Relaxed surfaces of TiHf2C2 (C2/m)

Miller indices refer to the conventional cell with roughly a = 5.6 Å, b = 9.6 Å, c = 5.6 Å, beta = 109.5°. A slab's termination, or an adsorbate's site, needn't be the most stable one. Unless it was free, the lattice is the bulk crystal's, which may come from another functional.

A (131) slab (16 C, 16 Hf and 8 Ti atoms), relaxed in RPBE:
40
Lattice="7.2981 0 0 2.6884 8.5173 0 0 0 22.2025" pbc="T T F"
C 5.054 0.7 7.583
Hf 2.88 1.386 7.616
C 7.94 2.158 7.631
C 6.435 5.029 7.625
C 4.912 7.811 7.557
Hf 7.272 0.037 7.726
Hf 8.514 4.297 7.709
Hf 4.339 5.692 7.719
Ti 6.943 7.224 7.745
Ti 5.865 2.764 7.816
Ti 7.864 2.202 9.838
C 7.298 0.01 9.938
Hf 5.162 0.694 9.945
C 5.775 2.827 9.938
C 1.349 4.25 9.914
Hf 6.444 4.953 9.906
Hf 3.559 3.565 10.006
C 4.221 5.694 9.96
Hf 4.817 7.851 9.993
Ti 2.137 6.314 10.05
Hf 1.434 4.2 12.209
Ti 4.114 5.736 12.152
C 2.03 6.356 12.243
Hf 2.692 8.485 12.197
C 5.086 0.706 12.264
Hf 5.699 2.839 12.257
C 3.563 3.523 12.264
Hf 7.105 7.098 12.297
C 4.902 7.8 12.289
Ti 2.996 1.331 12.364
Ti 4.996 0.769 14.387
Hf 3.589 3.496 14.477
Ti 6.606 4.827 14.458
Hf 9.21 6.359 14.484
Hf 5.036 7.753 14.493
C 2.92 1.375 14.571
Hf 0.683 2.147 14.587
C 5.807 2.833 14.619
C 1.339 4.24 14.646
C 7.115 7.021 14.577

A (131) slab with H added as an adsorbate (16 C, 1 H, 16 Hf and 8 Ti atoms), relaxed in RPBE with the first 20 atoms held:
41
Lattice="7.2981 0 0 2.6884 8.5173 0 0 0 22.2025" pbc="T T F"
C 5.054 0.7 6.333
C 4.912 7.811 6.307
Hf 2.88 1.386 6.366
C 7.94 2.158 6.381
C 6.435 5.029 6.375
Hf 7.272 0.037 6.476
Hf 8.514 4.297 6.459
Hf 4.339 5.692 6.469
Ti 6.943 7.224 6.495
Ti 5.865 2.764 6.566
Ti 7.864 2.202 8.588
C 7.298 0.01 8.688
Hf 5.162 0.694 8.695
C 5.775 2.827 8.688
C 1.349 4.25 8.664
Hf 6.444 4.953 8.656
C 4.221 5.694 8.71
Hf 4.817 7.851 8.743
Hf 3.559 3.565 8.756
Ti 2.137 6.314 8.8
Ti 4.116 5.736 10.893
Hf 2.687 8.49 10.942
C 5.076 0.705 11.019
Hf 5.701 2.843 11.012
C 3.564 3.52 11.011
Hf 1.44 4.207 10.961
C 2.036 6.361 10.996
C 4.9 7.796 11.041
Ti 2.988 1.327 11.117
Hf 7.104 7.095 11.065
Ti 4.984 0.768 13.136
Hf 3.591 3.487 13.219
Ti 6.642 4.835 13.207
C 2.899 1.37 13.314
Hf 0.687 2.161 13.33
Hf 9.259 6.389 13.272
C 7.12 7.035 13.345
Hf 4.997 7.73 13.279
C 5.81 2.836 13.378
C 1.366 4.252 13.401
H 3.505 6.991 14.519

A (131) slab with H added as an adsorbate (16 C, 1 H, 16 Hf and 8 Ti atoms), relaxed in RPBE with the first 20 atoms held:
41
Lattice="7.2981 0 0 2.6884 8.5173 0 0 0 22.2025" pbc="T T F"
C 5.054 0.7 6.333
C 4.912 7.811 6.307
Hf 2.88 1.386 6.366
C 7.94 2.158 6.381
C 6.435 5.029 6.375
Hf 7.272 0.037 6.476
Hf 8.514 4.297 6.459
Hf 4.339 5.692 6.469
Ti 6.943 7.224 6.495
Ti 5.865 2.764 6.566
Ti 7.864 2.202 8.588
C 7.298 0.01 8.688
Hf 5.162 0.694 8.695
C 5.775 2.827 8.688
C 1.349 4.25 8.664
Hf 6.444 4.953 8.656
C 4.221 5.694 8.71
Hf 4.817 7.851 8.743
Hf 3.559 3.565 8.756
Ti 2.137 6.314 8.8
Ti 4.114 5.736 10.885
Hf 2.69 8.487 10.945
C 5.084 0.705 11.011
Hf 5.697 2.837 11.009
C 3.565 3.526 11.011
Hf 1.432 4.199 10.958
C 2.031 6.356 10.986
Hf 7.103 7.097 11.05
C 4.9 7.796 11.032
Ti 2.997 1.329 11.116
Ti 4.983 0.768 13.146
Hf 3.579 3.479 13.221
Ti 6.638 4.823 13.201
H 4.085 5.706 13.191
Hf 9.201 6.373 13.223
Hf 5.027 7.769 13.235
Hf 0.687 2.142 13.332
C 7.095 7.011 13.343
C 2.918 1.371 13.353
C 5.807 2.848 13.379
C 1.351 4.242 13.404

A (131) slab with H added as an adsorbate (16 C, 1 H, 16 Hf and 8 Ti atoms), relaxed in RPBE with the first 20 atoms held:
41
Lattice="7.2981 0 0 2.6884 8.5173 0 0 0 22.2025" pbc="T T F"
C 5.054 0.7 6.333
C 4.912 7.811 6.307
Hf 2.88 1.386 6.366
C 7.94 2.158 6.381
C 6.435 5.029 6.375
Hf 7.272 0.037 6.476
Hf 8.514 4.297 6.459
Hf 4.339 5.692 6.469
Ti 6.943 7.224 6.495
Ti 5.865 2.764 6.566
Ti 7.864 2.202 8.588
C 7.298 0.01 8.688
Hf 5.162 0.694 8.695
C 5.775 2.827 8.688
C 1.349 4.25 8.664
Hf 6.444 4.953 8.656
C 4.221 5.694 8.71
Hf 4.817 7.851 8.743
Hf 3.559 3.565 8.756
Ti 2.137 6.314 8.8
Ti 4.115 5.735 10.904
Hf 2.69 8.487 10.933
C 5.08 0.706 11.006
Hf 5.695 2.841 11.009
C 3.561 3.522 11.014
Hf 1.432 4.202 10.959
C 2.031 6.358 10.988
Hf 7.105 7.099 11.049
C 4.897 7.802 11.037
Ti 2.992 1.332 11.116
Ti 4.972 0.77 13.138
Hf 3.587 3.492 13.233
Ti 6.61 4.826 13.205
Hf 9.211 6.338 13.228
Hf 5.047 7.741 13.242
H 2.701 8.477 13.231
C 2.913 1.367 13.338
Hf 0.691 2.167 13.295
C 7.127 7.042 13.345
C 5.803 2.817 13.379
C 1.342 4.24 13.406

A (131) slab with H added as an adsorbate (16 C, 1 H, 16 Hf and 8 Ti atoms), relaxed in RPBE with the first 20 atoms held:
41
Lattice="7.2981 0 0 2.6884 8.5173 0 0 0 22.2025" pbc="T T F"
C 5.054 0.7 6.333
C 4.912 7.811 6.307
Hf 2.88 1.386 6.366
C 7.94 2.158 6.381
C 6.435 5.029 6.375
Hf 7.272 0.037 6.476
Hf 8.514 4.297 6.459
Hf 4.339 5.692 6.469
Ti 6.943 7.224 6.495
Ti 5.865 2.764 6.566
Ti 7.864 2.202 8.588
C 7.298 0.01 8.688
Hf 5.162 0.694 8.695
C 5.775 2.827 8.688
C 1.349 4.25 8.664
Hf 6.444 4.953 8.656
C 4.221 5.694 8.71
Hf 4.817 7.851 8.743
Hf 3.559 3.565 8.756
Ti 2.137 6.314 8.8
Ti 4.116 5.733 10.901
Hf 2.689 8.484 10.949
C 5.078 0.71 11.012
Hf 5.683 2.845 11.022
C 3.555 3.515 11.007
Hf 1.423 4.199 10.954
C 2.032 6.355 10.98
Hf 7.107 7.095 11.036
C 4.901 7.794 11.03
Ti 2.99 1.322 11.113
Ti 4.967 0.721 13.145
Hf 3.537 3.488 13.21
Ti 6.64 4.867 13.16
Hf 9.223 6.362 13.219
Hf 5.027 7.732 13.234
C 2.917 1.352 13.329
Hf 0.71 2.128 13.274
C 7.118 7.016 13.33
C 5.794 2.795 13.447
C 1.346 4.233 13.377
H 5.527 3.388 14.403
